Relaxed structures from a DFT study of an adatom of Sb on free-standing monolayer 1T-PtS2

They can include metastable forms and reference structures, such as a clean host or a free molecule. Learned potentials proposed many of the starting structures, and made any amorphous part.

A slab (Pt25S50Sb, charge +1), relaxed in HSE06:
76
Lattice="17.6268 0 0 -8.8134 15.2653 0 0 0 18" pbc="T T F"
S 5.288 1.014 6.83
S 8.815 1.008 6.82
S 12.342 1.013 6.845
S 7.028 4.077 6.808
S 10.557 4.082 6.787
S 14.108 4.071 6.844
S 5.268 7.136 6.845
S 8.797 7.141 6.808
S 12.348 7.128 6.82
S -3.512 10.172 6.844
S 10.579 10.179 6.83
S -5.284 13.228 6.839
S -1.752 13.221 6.844
S 1.75 1.011 6.876
S 15.841 1.031 6.87
S 0.002 4.054 6.913
S 3.487 4.056 6.878
S -1.746 7.117 6.87
S 1.752 7.119 6.88
S 0.01 10.172 6.872
S 3.524 10.189 6.88
S 7.044 10.217 6.878
S 1.778 13.219 6.871
S 5.304 13.237 6.913
S 8.813 13.246 6.876
Pt 8.804 3.059 8.025
Pt 12.308 3.071 8.031
Pt 7.046 6.109 8.043
Pt 10.567 6.112 8.025
Pt 7.054 -0.001 8.055
Pt 10.569 0.005 8.067
Pt 14.071 0.028 8.115
Pt 1.785 3.042 8.14
Pt 5.291 3.053 8.058
Pt 15.825 3.066 8.115
Pt 0 6.103 8.117
Pt 3.525 6.104 8.087
Pt 14.094 6.11 8.067
Pt -5.285 9.157 8.055
Pt -1.759 9.157 8.085
Pt 1.765 9.158 8.101
Pt 5.29 9.162 8.087
Pt 8.815 9.157 8.058
Pt -7.039 12.204 8.069
Pt -3.518 12.208 8.064
Pt 0.004 12.211 8.085
Pt 3.528 12.215 8.117
Pt 7.072 12.199 8.14
Pt -8.808 15.262 8.082
Pt -5.275 15.26 8.069
S 8.809 5.091 9.248
S 3.56 2.02 9.318
S 7.054 2.044 9.264
S 10.556 2.058 9.261
S 14.046 2.068 9.316
S -1.789 5.102 9.329
S 1.777 5.086 9.341
S 5.304 5.085 9.289
S 12.309 5.095 9.261
S -3.537 8.139 9.291
S -0.001 8.144 9.324
S 3.541 8.133 9.309
S 7.062 8.13 9.289
S 10.571 8.135 9.264
S -5.283 11.187 9.284
S -1.766 11.197 9.301
S 1.76 11.195 9.325
S 5.298 11.184 9.341
S 8.845 11.173 9.318
S -7.032 14.237 9.304
S -3.516 14.247 9.285
S -0.004 14.259 9.292
S 3.501 14.265 9.33
S -0.079 2.019 9.375
S 7.026 14.324 9.375
Sb 16.725 0.52 11.213

A slab (Pt25S50Sb, net moment 1 μB), relaxed in HSE06:
76
Lattice="17.6268 0 0 -8.8134 15.2653 0 0 0 18" pbc="T T F"
S 3.535 4.046 7
S 7.051 4.015 6.989
S 10.568 4.045 7
S 5.281 7.091 6.964
S 8.821 7.091 6.964
S 1.761 7.153 7.027
S 12.342 7.152 7.026
S 7.051 10.078 6.976
S 5.264 0.971 7.094
S 8.839 0.971 7.094
S -0.013 4.083 7.078
S 14.115 4.083 7.079
S -1.762 7.161 7.052
S -3.53 10.213 7.09
S 0.006 10.213 7.091
S 3.533 10.24 7.124
S 10.569 10.24 7.124
S -1.762 13.229 7.118
S 1.716 0.961 7.172
S 12.387 0.961 7.173
S -5.348 13.233 7.192
S 1.824 13.233 7.193
S 15.865 1.048 7.28
S 5.404 13.278 7.455
S 8.698 13.278 7.454
Pt 3.529 6.097 8.218
Pt 7.051 6.071 8.185
Pt 10.573 6.097 8.218
Pt 5.289 3.041 8.254
Pt 8.813 3.041 8.254
Pt 1.774 3.083 8.287
Pt 12.329 3.083 8.287
Pt -3.53 6.141 8.271
Pt 0.005 6.141 8.271
Pt 5.283 9.101 8.254
Pt 8.819 9.101 8.253
Pt -5.291 9.171 8.296
Pt -1.762 9.182 8.298
Pt 1.767 9.171 8.297
Pt -3.531 12.222 8.349
Pt 0.007 12.222 8.35
Pt -1.762 15.261 8.329
Pt 3.515 0.003 8.387
Pt 10.588 0.003 8.388
Pt -1.762 3.133 8.378
Pt 3.544 12.216 8.466
Pt 10.558 12.217 8.465
Pt -0.001 0.108 8.566
Pt 14.104 0.107 8.567
Pt 7.051 12.037 8.586
S 5.295 5.087 9.435
S 8.808 5.087 9.435
S 7.051 8.066 9.432
S 3.535 2.084 9.532
S 7.051 2.055 9.508
S 10.567 2.084 9.533
S 1.781 5.123 9.476
S 12.321 5.123 9.476
S -1.762 5.187 9.531
S 3.52 8.095 9.484
S 10.582 8.095 9.483
S -3.528 8.155 9.506
S 0.004 8.154 9.506
S -1.762 11.199 9.548
S 0.053 2.222 9.632
S 14.05 2.222 9.633
S -5.261 11.166 9.583
S 1.737 11.166 9.584
S -3.514 14.26 9.582
S -0.011 14.26 9.582
S 5.221 10.998 9.652
S 8.882 10.997 9.651
S -7.023 14.274 9.712
S 3.499 14.274 9.713
S 7.051 15.146 10.148
Sb 7.052 12.92 11.036

A slab (Pt25S50Sb, charge -1), relaxed in r2SCAN+rVV10:
76
Lattice="17.6178 0 0 -8.8089 15.2574 0 0 0 18" pbc="T T F"
S 7.047 4.033 6.994
S 3.553 4.06 6.992
S 10.54 4.06 6.993
S -1.762 7.143 7.039
S 1.763 7.144 7.025
S 5.295 7.111 6.979
S 8.799 7.111 6.98
S 12.33 7.144 7.026
S 1.833 1.008 7.089
S 5.283 0.973 7.098
S 8.811 0.973 7.098
S 12.261 1.008 7.089
S -0.015 4.056 7.075
S 14.108 4.056 7.075
S -3.532 10.199 7.1
S 0.007 10.199 7.1
S -1.762 13.221 7.136
S 3.534 10.236 7.175
S 7.047 10.247 7.177
S 10.559 10.236 7.176
S -5.353 13.215 7.23
S 1.829 13.215 7.229
S 15.856 0.961 7.385
S 5.427 13.231 7.612
S 8.666 13.231 7.613
Pt 3.531 6.098 8.241
Pt 7.047 6.079 8.23
Pt 10.562 6.098 8.242
Pt 5.293 3.044 8.274
Pt 8.801 3.044 8.275
Pt 1.79 3.079 8.292
Pt 12.303 3.079 8.293
Pt -3.528 6.12 8.281
Pt 0.004 6.12 8.28
Pt 5.271 9.109 8.334
Pt 8.823 9.109 8.335
Pt -5.283 9.154 8.336
Pt -1.762 9.162 8.319
Pt 1.758 9.154 8.335
Pt 3.531 0.001 8.419
Pt 10.563 0.001 8.419
Pt -1.762 3.1 8.405
Pt -3.527 12.205 8.39
Pt 0.002 12.205 8.389
Pt -1.762 15.25 8.367
Pt 0.033 0.076 8.648
Pt 14.061 0.075 8.648
Pt 3.531 12.192 8.564
Pt 10.562 12.192 8.565
Pt 7.046 11.99 8.84
S 1.781 5.122 9.514
S 5.289 5.087 9.486
S 8.804 5.087 9.486
S 12.312 5.122 9.515
S -3.519 8.127 9.547
S -0.005 8.127 9.546
S 3.509 8.077 9.541
S 7.046 8.059 9.525
S 10.584 8.077 9.542
S 3.543 2.086 9.564
S 7.047 2.054 9.557
S 10.551 2.086 9.565
S -1.762 5.168 9.556
S -1.762 11.17 9.601
S 0.087 2.22 9.665
S 14.006 2.22 9.665
S -5.228 11.136 9.66
S 1.704 11.135 9.66
S -3.503 14.234 9.653
S -0.021 14.234 9.653
S 5.162 10.94 9.811
S 8.931 10.941 9.812
S -6.972 14.276 9.788
S 3.448 14.276 9.788
Sb 7.047 15.19 10.572
S 7.045 12.905 11.021

A slab (Pt25S50Sb, charge -1), relaxed in HSE06:
76
Lattice="17.6268 0 0 -8.8134 15.2653 0 0 0 18" pbc="T T F"
S 7.051 4.043 7.007
S 3.556 4.068 7.006
S 10.547 4.068 7.006
S -1.762 7.149 7.05
S 5.298 7.121 6.999
S 8.805 7.121 6.999
S 1.766 7.151 7.04
S 12.336 7.151 7.04
S 1.847 1.02 7.091
S 5.289 0.979 7.106
S 8.814 0.979 7.106
S 12.255 1.02 7.09
S -0.014 4.061 7.086
S 14.117 4.061 7.085
S -3.533 10.206 7.111
S 0.009 10.205 7.111
S -1.762 13.23 7.145
S 3.538 10.243 7.192
S 7.051 10.25 7.193
S 10.565 10.243 7.191
S -5.354 13.223 7.239
S 1.83 13.222 7.239
S 15.865 0.964 7.39
S 5.429 13.235 7.619
S 8.674 13.236 7.619
Pt 3.534 6.105 8.237
Pt 7.051 6.088 8.226
Pt 10.569 6.105 8.237
Pt 1.794 3.084 8.282
Pt 5.297 3.05 8.264
Pt 8.805 3.05 8.264
Pt 12.308 3.084 8.281
Pt -3.528 6.126 8.271
Pt 0.004 6.126 8.271
Pt 5.275 9.118 8.333
Pt 8.828 9.118 8.333
Pt -5.284 9.162 8.328
Pt -1.762 9.169 8.309
Pt 1.76 9.162 8.329
Pt 3.537 0.005 8.404
Pt 10.566 0.005 8.404
Pt -1.762 3.102 8.394
Pt -3.527 12.213 8.379
Pt 0.003 12.213 8.379
Pt -1.762 15.261 8.356
Pt 0.039 0.08 8.626
Pt 14.063 0.081 8.625
Pt 3.533 12.201 8.555
Pt 10.57 12.201 8.555
Pt 7.051 12.003 8.833
S 3.547 2.089 9.531
S 7.051 2.058 9.525
S 10.556 2.089 9.531
S 1.78 5.128 9.488
S 5.292 5.092 9.46
S 8.811 5.092 9.46
S 12.322 5.128 9.487
S -1.762 5.172 9.525
S -3.519 8.134 9.518
S -0.006 8.134 9.518
S 3.511 8.087 9.518
S 7.051 8.068 9.505
S 10.591 8.087 9.518
S 0.087 2.219 9.631
S 14.016 2.219 9.631
S -5.229 11.145 9.632
S 1.704 11.145 9.632
S -1.762 11.178 9.571
S -3.502 14.243 9.622
S -0.022 14.243 9.622
S 5.171 10.957 9.785
S 8.932 10.957 9.785
S -6.971 14.288 9.751
S 3.447 14.288 9.751
Sb 7.051 15.203 10.536
S 7.051 12.924 11.001

A slab (Pt25S50Sb, charge -2, net moment 1 μB), relaxed in r2SCAN+rVV10:
76
Lattice="17.6178 0 0 -8.8089 15.2574 0 0 0 18" pbc="T T F"
S 5.277 7.04 6.911
S 8.819 7.051 6.911
S 3.534 4.036 6.99
S 7.047 3.997 6.972
S 10.562 4.038 6.974
S -0.003 4.081 7.049
S 14.092 4.082 7.049
S 1.768 7.145 7.009
S 12.335 7.136 6.994
S -1.757 7.167 7.023
S 7.05 10.099 6.954
S 5.256 0.966 7.092
S 8.84 0.968 7.083
S -3.521 10.206 7.082
S 0.008 10.211 7.088
S 10.562 10.245 7.107
S 3.539 10.252 7.123
S -1.758 13.222 7.139
S 1.744 0.96 7.165
S 12.352 0.96 7.156
S 15.846 1.06 7.236
S -5.354 13.224 7.197
S 1.831 13.22 7.203
S 5.408 13.266 7.464
S 8.689 13.265 7.466
Pt 3.532 6.091 8.221
Pt 7.049 6.061 8.178
Pt 10.569 6.091 8.21
Pt 5.286 9.103 8.242
Pt 8.816 9.101 8.237
Pt 5.289 3.032 8.269
Pt 8.808 3.032 8.265
Pt 1.77 3.083 8.3
Pt 12.322 3.079 8.291
Pt -3.527 6.139 8.265
Pt 0.013 6.135 8.27
Pt -5.291 9.164 8.298
Pt -1.76 9.176 8.31
Pt 1.773 9.165 8.308
Pt -1.758 3.127 8.37
Pt -3.527 12.208 8.378
Pt 0.011 12.211 8.382
Pt -5.292 15.25 8.415
Pt -1.757 15.253 8.359
Pt 1.768 15.254 8.412
Pt 3.555 12.214 8.504
Pt 10.546 12.205 8.493
Pt -0.022 0.105 8.573
Pt 14.112 0.11 8.571
Pt 7.048 12.005 8.619
S 7.051 8.057 9.429
S 7.047 2.048 9.55
S 1.784 5.136 9.514
S 5.296 5.084 9.459
S 8.807 5.086 9.454
S 12.316 5.129 9.497
S -1.758 5.183 9.542
S -3.525 8.147 9.531
S 0.007 8.146 9.539
S 3.535 8.09 9.499
S 10.568 8.085 9.491
S 3.535 2.079 9.57
S 10.565 2.084 9.563
S -5.259 11.155 9.624
S -1.749 11.168 9.61
S 1.744 11.152 9.631
S -3.523 14.239 9.643
S 0.003 14.235 9.647
S 0.045 2.221 9.651
S 14.052 2.227 9.65
S 5.221 10.984 9.715
S 8.876 10.975 9.696
S -7.016 14.255 9.759
S 3.506 14.272 9.762
S 7.038 15.092 10.181
Sb 6.975 12.907 11.089

A slab (Pt25S50Sb, charge -2, net moment 1 μB), relaxed in r2SCAN+rVV10:
76
Lattice="17.6178 0 0 -8.8089 15.2574 0 0 0 18" pbc="T T F"
Pt -0.004 0.004 7.105
S 1.918 1.121 7.156
S 15.696 1.115 7.165
S 8.803 13.038 7.152
S 5.275 1.01 7.315
S 8.814 1.023 7.289
S 12.351 1.012 7.332
S -0.011 4.054 7.322
S 3.546 4.072 7.281
S 7.045 4.07 7.273
S 10.573 4.07 7.279
S 14.097 4.059 7.321
S -1.768 7.114 7.284
S 1.765 7.113 7.271
S 5.298 7.112 7.26
S 8.808 7.12 7.27
S 12.329 7.111 7.28
S -3.536 10.181 7.289
S -0.004 10.177 7.276
S 3.533 10.178 7.274
S 7.053 10.153 7.278
S 10.572 10.174 7.299
S -5.314 13.245 7.349
S -1.774 13.233 7.294
S 1.768 13.234 7.291
S 5.298 13.248 7.333
Pt 7.044 0.001 8.548
Pt 8.812 3.048 8.536
Pt 5.293 3.055 8.539
Pt -3.521 6.103 8.543
Pt 0.001 6.113 8.537
Pt 3.525 6.104 8.522
Pt 7.05 6.101 8.521
Pt 10.574 6.102 8.531
Pt 8.81 9.146 8.532
Pt -5.287 9.157 8.539
Pt -1.763 9.158 8.525
Pt 1.762 9.157 8.516
Pt 5.287 9.155 8.523
Pt -0.002 12.207 8.53
Pt 3.52 12.204 8.544
Pt 3.51 0.033 8.581
Pt 14.107 0.019 8.593
Pt 1.774 3.049 8.557
Pt 15.852 3.041 8.583
Pt 12.323 3.057 8.556
Pt -3.524 12.207 8.554
Pt 7.064 12.194 8.555
Pt 10.539 12.198 8.569
Pt 1.765 15.256 8.551
S 7.046 2.036 9.79
S 10.568 2.031 9.799
S 14.095 2.042 9.821
S 3.543 2.062 9.806
S 1.764 5.149 9.805
S 5.289 5.099 9.772
S 8.81 5.086 9.773
S 12.333 5.096 9.792
S -1.754 5.157 9.826
S -3.517 8.144 9.778
S 0.004 8.15 9.769
S 3.519 8.141 9.763
S 7.041 8.129 9.77
S 10.571 8.135 9.781
S -5.239 11.161 9.824
S -1.756 11.184 9.779
S 1.756 11.18 9.773
S 5.237 11.156 9.808
S 8.802 11.151 9.802
S -3.476 14.212 9.833
S -0.001 14.232 9.785
S 3.469 14.2 9.836
S 0.011 2.331 10.007
S -6.834 14.109 9.974
S 6.813 14.083 9.998
Sb 17.556 0.062 10.895

A slab (Pt25S50Sb, charge -2, net moment 3 μB), relaxed in r2SCAN+rVV10:
76
Lattice="17.6178 0 0 -8.8089 15.2574 0 0 0 18" pbc="T T F"
S 5.303 7.081 6.933
S 8.805 1.002 7.049
S 3.552 4.042 6.971
S 7.065 4.035 6.986
S 10.573 4.077 7.023
S -1.769 7.139 7.031
S 1.759 7.119 6.986
S 8.84 7.117 7.009
S 7.083 10.126 7.028
S -0.007 10.191 7.039
S 5.268 0.979 7.07
S 12.263 1.06 7.052
S 14.115 4.047 7.102
S -0.027 4.058 7.065
S 12.331 7.135 7.059
S -3.541 10.19 7.089
S 3.53 10.201 7.052
S -1.785 13.217 7.091
S 1.795 13.23 7.098
S 1.711 0.939 7.196
S 10.554 10.248 7.184
S -5.369 13.232 7.206
S 15.916 0.958 7.377
S 5.403 13.236 7.375
S 8.689 13.315 7.585
Pt 3.54 6.093 8.204
Pt 7.059 6.081 8.22
Pt 5.283 9.101 8.244
Pt 10.577 0.004 8.335
Pt 5.299 3.043 8.256
Pt 8.814 3.043 8.274
Pt 1.786 3.099 8.294
Pt 12.325 3.06 8.32
Pt -3.514 6.116 8.3
Pt 0.011 6.113 8.272
Pt 10.576 6.1 8.288
Pt 1.76 9.15 8.26
Pt 8.817 9.126 8.34
Pt -5.288 9.166 8.348
Pt -1.764 9.172 8.297
Pt 0.006 12.207 8.312
Pt -1.758 15.255 8.321
Pt 3.537 -0.001 8.414
Pt -1.746 3.087 8.419
Pt -3.529 12.205 8.373
Pt 3.519 12.189 8.397
Pt 14.077 0.028 8.491
Pt -7.049 12.213 8.555
Pt 0.063 0.118 8.734
Pt 7.011 12.083 8.669
S 7.043 2.044 9.538
S 1.811 5.141 9.507
S 5.292 5.087 9.462
S 8.805 5.08 9.507
S -3.507 8.138 9.546
S 3.515 8.092 9.475
S 7.027 8.074 9.494
S 0.008 8.151 9.515
S 3.568 2.083 9.566
S 10.555 2.051 9.559
S 14.055 2.102 9.645
S 12.337 5.102 9.551
S -1.744 5.17 9.567
S 10.581 8.103 9.58
S 1.715 11.142 9.561
S -1.71 11.175 9.586
S 0.001 14.233 9.572
S -3.486 14.258 9.624
S 0.105 2.28 9.702
S 5.16 10.985 9.652
S -5.223 11.155 9.662
S 3.486 14.232 9.652
S 8.848 11.033 9.765
S -6.914 14.262 9.827
S 7.554 15.218 10.709
Sb 6.653 13.071 11.067

A slab (Pt25S50Sb, charge -2, net moment 1 μB), relaxed in r2SCAN+rVV10:
76
Lattice="17.6178 0 0 -8.8089 15.2574 0 0 0 18" pbc="T T F"
S 7.052 4.048 6.966
S 3.548 4.064 6.982
S 10.542 4.069 6.966
S 14.025 4.101 6.998
S -1.759 7.14 7.032
S 1.767 7.143 7.024
S 5.291 7.12 6.978
S 8.796 7.123 6.968
S 12.326 7.139 7
S 1.836 1.001 7.097
S 5.288 0.971 7.095
S 8.811 0.971 7.085
S 12.266 1.002 7.079
S -0.003 4.043 7.087
S -3.533 10.2 7.1
S 0.012 10.194 7.097
S -1.76 13.215 7.13
S 3.537 10.237 7.183
S 10.549 10.228 7.16
S 7.044 10.256 7.191
S -5.353 13.208 7.239
S 1.834 13.211 7.226
S 15.868 0.96 7.401
S 5.434 13.231 7.625
S 8.666 13.231 7.623
Pt 3.532 6.095 8.24
Pt 7.046 6.081 8.219
Pt 10.561 6.101 8.222
Pt 5.304 3.044 8.264
Pt 8.792 3.043 8.256
Pt 1.797 3.072 8.298
Pt 12.298 3.083 8.269
Pt -3.531 6.115 8.261
Pt 0.003 6.114 8.278
Pt 5.27 9.11 8.343
Pt 8.821 9.11 8.336
Pt -5.287 9.163 8.329
Pt -1.764 9.157 8.313
Pt 1.758 9.151 8.337
Pt 10.564 0.002 8.408
Pt -1.769 3.101 8.405
Pt -3.522 12.202 8.392
Pt 0.006 12.201 8.387
Pt -1.757 15.248 8.36
Pt -5.271 15.255 8.422
Pt 3.534 12.194 8.572
Pt 10.571 12.181 8.573
Pt 0.04 0.077 8.657
Pt 14.061 0.081 8.65
Pt 7.051 11.992 8.857
S 1.784 5.117 9.512
S 5.294 5.082 9.476
S 8.803 5.083 9.465
S 12.308 5.123 9.489
S -1.775 5.168 9.538
S -3.52 8.118 9.542
S -0.008 8.126 9.545
S 3.507 8.072 9.546
S 7.047 8.055 9.53
S 10.587 8.076 9.528
S 7.048 2.045 9.557
S 3.551 2.08 9.569
S 10.548 2.086 9.553
S 13.989 2.235 9.648
S -1.755 11.164 9.599
S -0.017 14.234 9.646
S 0.178 2.18 9.726
S -5.212 11.142 9.679
S 1.702 11.133 9.664
S -3.495 14.233 9.655
S 5.162 10.941 9.824
S 8.939 10.937 9.818
S -6.96 14.287 9.802
S 3.441 14.282 9.788
Sb 7.051 15.216 10.568
S 7.052 12.924 11.034

A slab (Pt25S50Sb, charge +2, net moment 1 μB), relaxed in HSE06:
76
Lattice="17.6268 0 0 -8.8134 15.2653 0 0 0 18" pbc="T T F"
S 15.888 0.981 6.838
S 7.074 4.041 6.794
S 0.021 4.065 6.848
S 14.127 4.065 6.848
S -1.739 7.124 6.826
S 1.765 7.123 6.803
S 5.299 7.107 6.753
S 8.849 7.107 6.753
S 12.383 7.123 6.803
S -3.495 10.192 6.824
S 0.017 10.192 6.824
S 3.533 10.193 6.783
S 7.074 10.183 6.75
S 10.615 10.193 6.784
S 5.299 13.262 6.827
S 8.85 13.262 6.827
S 1.766 1.032 6.905
S 5.297 1.004 6.852
S 8.851 1.004 6.852
S 12.382 1.032 6.905
S 3.493 4.029 6.854
S 10.656 4.029 6.854
S -1.739 13.24 6.853
S -5.261 13.253 6.852
S 1.783 13.253 6.851
Pt -1.739 3.061 8.04
Pt 5.31 3.057 8.045
Pt 8.838 3.057 8.046
Pt 3.552 6.112 8.012
Pt 7.074 6.104 7.984
Pt 10.596 6.112 8.012
Pt -5.265 9.164 8.026
Pt -1.739 9.168 8.048
Pt 1.786 9.164 8.026
Pt 5.311 9.152 7.977
Pt 8.837 9.152 7.977
Pt -7.026 12.205 8.043
Pt 3.547 12.205 8.042
Pt 7.074 12.185 8.01
Pt 3.547 0.003 8.101
Pt 7.074 0.004 8.076
Pt 10.602 0.003 8.101
Pt 1.8 3.085 8.133
Pt 12.348 3.085 8.133
Pt -3.508 6.121 8.057
Pt 0.029 6.121 8.057
Pt -3.502 12.217 8.066
Pt 0.023 12.217 8.066
Pt 5.326 15.22 8.108
Pt 8.822 15.22 8.108
S 5.323 5.113 9.24
S 8.825 5.113 9.24
S 3.569 8.138 9.218
S 7.074 8.135 9.194
S 10.58 8.138 9.219
S 5.324 11.16 9.228
S 8.824 11.161 9.228
S 3.566 2.056 9.326
S 7.074 2.067 9.268
S 10.583 2.055 9.326
S -1.739 5.092 9.286
S 1.804 5.137 9.3
S 12.344 5.137 9.301
S -3.511 8.151 9.267
S 0.032 8.151 9.267
S -5.278 11.183 9.266
S -1.739 11.191 9.283
S 1.799 11.183 9.266
S -7.03 14.217 9.32
S -3.499 14.249 9.305
S 0.021 14.249 9.305
S 3.551 14.217 9.32
S 7.074 14.175 9.306
S -0.055 1.99 9.37
S 14.203 1.99 9.37
Sb 15.888 2.126 11.25

A slab (Pt25S50Sb, charge +1), relaxed in HSE06:
76
Lattice="17.6268 0 0 -8.8134 15.2653 0 0 0 18" pbc="T T F"
S 7.051 9.971 7.036
S 7.051 4.032 7.11
S 3.516 4.061 7.144
S 10.587 4.061 7.143
S 5.272 7.124 7.134
S 8.83 7.122 7.133
S 5.257 0.988 7.186
S 8.845 0.988 7.186
S -0.021 4.087 7.236
S 14.123 4.087 7.236
S -1.762 7.154 7.205
S 1.759 7.153 7.182
S 12.344 7.152 7.181
S -3.533 10.203 7.207
S 0.01 10.203 7.208
S 3.545 10.224 7.24
S 10.558 10.223 7.239
S -1.762 13.23 7.201
S 1.688 0.974 7.295
S 12.414 0.975 7.294
S -5.343 13.237 7.268
S 1.819 13.237 7.268
S 15.865 1.051 7.41
S 5.379 13.302 7.466
S 8.723 13.302 7.465
Pt 7.051 6.072 8.324
Pt 7.051 0.004 8.41
Pt 5.287 3.046 8.369
Pt 8.816 3.046 8.369
Pt 1.767 3.082 8.432
Pt 12.336 3.082 8.432
Pt -3.528 6.143 8.428
Pt 0.004 6.144 8.428
Pt 3.527 6.103 8.372
Pt 10.576 6.103 8.371
Pt 5.295 9.092 8.403
Pt 8.808 9.091 8.402
Pt -5.293 9.178 8.43
Pt -1.762 9.187 8.427
Pt 1.769 9.178 8.431
Pt -3.529 12.23 8.44
Pt 0.005 12.23 8.44
Pt 3.516 0.011 8.476
Pt 10.586 0.011 8.476
Pt -1.762 3.126 8.531
Pt 7.052 12.026 8.482
Pt -7.059 12.245 8.533
Pt 3.534 12.245 8.534
Pt -0.007 0.089 8.678
Pt 14.109 0.09 8.677
S 3.544 2.072 9.649
S 7.051 2.05 9.606
S 10.559 2.073 9.648
S 1.786 5.119 9.628
S 5.304 5.08 9.573
S 8.799 5.08 9.572
S 12.317 5.119 9.627
S 3.517 8.111 9.645
S 7.052 8.058 9.592
S 10.586 8.111 9.644
S -3.529 8.172 9.647
S 0.005 8.172 9.647
S -1.762 11.221 9.65
S -1.762 5.182 9.688
S -5.269 11.197 9.682
S 1.744 11.198 9.683
S -3.51 14.272 9.663
S -0.014 14.272 9.663
S 0.048 2.188 9.778
S 14.054 2.188 9.777
S 5.218 11.095 9.758
S 8.884 11.093 9.754
S -7.011 14.269 9.8
S 3.486 14.27 9.8
S 7.05 15.033 10.286
Sb 7.051 12.666 10.964

A slab (Pt25S50Sb, net moment 1 μB), relaxed in HSE06:
76
Lattice="17.6268 0 0 -8.8134 15.2653 0 0 0 18" pbc="T T F"
S 7.052 4.033 7.032
S 3.548 4.056 7.03
S 10.556 4.056 7.031
S 5.297 7.119 7.019
S 8.806 7.119 7.02
S 1.793 0.995 7.147
S 5.28 0.969 7.137
S 8.823 0.969 7.136
S 12.31 0.995 7.148
S -0.011 4.072 7.085
S 14.113 4.071 7.085
S -1.762 7.157 7.073
S 1.766 7.153 7.057
S 12.337 7.153 7.058
S -3.533 10.209 7.137
S 0.008 10.209 7.136
S 3.536 10.239 7.197
S 10.566 10.239 7.199
S 7.052 10.25 7.201
S -5.357 13.223 7.25
S -1.762 13.228 7.17
S 1.832 13.223 7.249
S 15.865 0.998 7.315
S 5.428 13.227 7.567
S 8.674 13.228 7.57
Pt 7.051 6.083 8.245
Pt 5.294 3.045 8.29
Pt 8.809 3.044 8.291
Pt 1.787 3.078 8.294
Pt 12.316 3.078 8.295
Pt -3.529 6.129 8.287
Pt 0.005 6.13 8.286
Pt 3.533 6.101 8.253
Pt 10.57 6.101 8.254
Pt 5.277 9.115 8.342
Pt 8.825 9.115 8.344
Pt -5.287 9.162 8.347
Pt -1.762 9.173 8.334
Pt 1.762 9.162 8.346
Pt 3.514 0.003 8.423
Pt 10.589 0.003 8.423
Pt -1.762 3.112 8.378
Pt -3.532 12.216 8.401
Pt 0.007 12.216 8.4
Pt -1.762 15.258 8.383
Pt 3.542 12.198 8.549
Pt -0.01 0.078 8.59
Pt 14.112 0.077 8.587
Pt 10.56 12.199 8.55
Pt 7.051 12.022 8.811
S 1.779 5.115 9.496
S 5.292 5.088 9.479
S 8.811 5.088 9.48
S 12.324 5.114 9.497
S -1.762 5.166 9.535
S -3.522 8.133 9.539
S -0.002 8.133 9.538
S 3.517 8.084 9.529
S 7.051 8.066 9.519
S 10.585 8.084 9.531
S 3.536 2.088 9.558
S 7.051 2.059 9.55
S 10.567 2.087 9.558
S 0.056 2.208 9.634
S 14.048 2.206 9.634
S -5.246 11.152 9.645
S -1.762 11.186 9.593
S 1.721 11.151 9.644
S -3.519 14.253 9.635
S -0.005 14.253 9.635
S 5.184 10.966 9.778
S 8.917 10.967 9.779
S -7.021 14.285 9.755
S 3.497 14.284 9.754
Sb 7.054 15.251 10.637
S 7.047 12.972 10.981

A slab (Pt25S50Sb, net moment 1 μB), relaxed in HSE06:
76
Lattice="17.6268 0 0 -8.8134 15.2653 0 0 0 18" pbc="T T F"
S 1.764 1.017 6.642
S 5.274 1.015 6.637
S 8.803 1.018 6.622
S 12.334 1.021 6.624
S 15.864 1.019 6.638
S -0.001 4.07 6.638
S 3.521 4.07 6.626
S 7.051 4.08 6.602
S 10.566 4.075 6.607
S 14.044 4.104 6.589
S -1.768 7.127 6.624
S 1.754 7.127 6.624
S 5.278 7.128 6.61
S 8.805 7.129 6.6
S 12.33 7.13 6.607
S -3.531 10.186 6.622
S -0.006 10.182 6.624
S 3.516 10.183 6.618
S 7.042 10.183 6.61
S 10.569 10.173 6.601
S -5.292 13.244 6.637
S -1.769 13.234 6.629
S 1.755 13.233 6.624
S 5.281 13.236 6.624
S 8.812 13.235 6.626
Pt 10.568 0.004 7.847
Pt 5.292 3.06 7.842
Pt 8.805 3.058 7.838
Pt 12.323 3.062 7.839
Pt 3.522 6.111 7.843
Pt 7.046 6.112 7.831
Pt 10.566 6.112 7.829
Pt 14.086 6.115 7.839
Pt -1.77 9.164 7.847
Pt 1.756 9.163 7.847
Pt 5.281 9.163 7.837
Pt 8.806 9.161 7.83
Pt 12.331 9.165 7.838
Pt 3.518 12.216 7.847
Pt 7.045 12.212 7.843
Pt 10.572 12.206 7.842
Pt 3.52 0.004 7.877
Pt 7.045 0.003 7.855
Pt 14.092 0.006 7.854
Pt 1.776 3.065 7.864
Pt 15.843 3.065 7.855
Pt -0.009 6.112 7.854
Pt -3.531 12.216 7.854
Pt -0.006 12.216 7.851
Pt 8.809 15.248 7.864
S 0.045 2.01 9.088
S 7.047 2.043 9.071
S 10.566 2.041 9.069
S 14.082 2.05 9.069
S 3.532 2.05 9.096
S -1.785 5.098 9.069
S 1.762 5.102 9.08
S 5.291 5.096 9.063
S 8.806 5.096 9.055
S 12.322 5.098 9.06
S -3.535 8.148 9.069
S -0.008 8.149 9.074
S 3.523 8.145 9.065
S 7.045 8.145 9.058
S 10.566 8.145 9.055
S -5.297 11.195 9.07
S -1.769 11.196 9.075
S 1.758 11.198 9.073
S 5.284 11.195 9.065
S 8.808 11.188 9.063
S -7.06 14.235 9.096
S -3.526 14.248 9.089
S 7.038 14.241 9.08
S -0.005 14.252 9.075
S 3.515 14.251 9.074
Sb 0.529 1.734 11.411
